Relaxed crystal structures

CuSe (P-6m2), relaxed in r2SCAN:
{"group": "P-6m2", "cell": {"a": 3.985, "c": 8.677}, "sites": [["Cu", "1f", "2/3", "1/3", 0.5], ["Cu", "2h", "1/3", "2/3", 0.2168], ["Se", "1d", "1/3", "2/3", 0.5], ["Se", "2g", 0, 0, 0.139]]}

CuSe (P-3m1), relaxed in r2SCAN:
{"group": "P-3m1", "cell": {"a": 3.773, "c": 6.648}, "sites": [["Cu", "2d", "1/3", "2/3", 0.6094], ["Se", "2d", "1/3", "2/3", 0.2425]]}

CuSe (R-3m), relaxed in r2SCAN:
{"group": "R-3m", "cell": {"a": 3.824, "c": 38.83}, "sites": [["Cu", "6c", 0, 0, 0.3536], ["Cu", "6c", 0, 0, 0.7723], ["Se", "6c", 0, 0, 0.7099], ["Se", "6c", 0, 0, 0.1247]]}
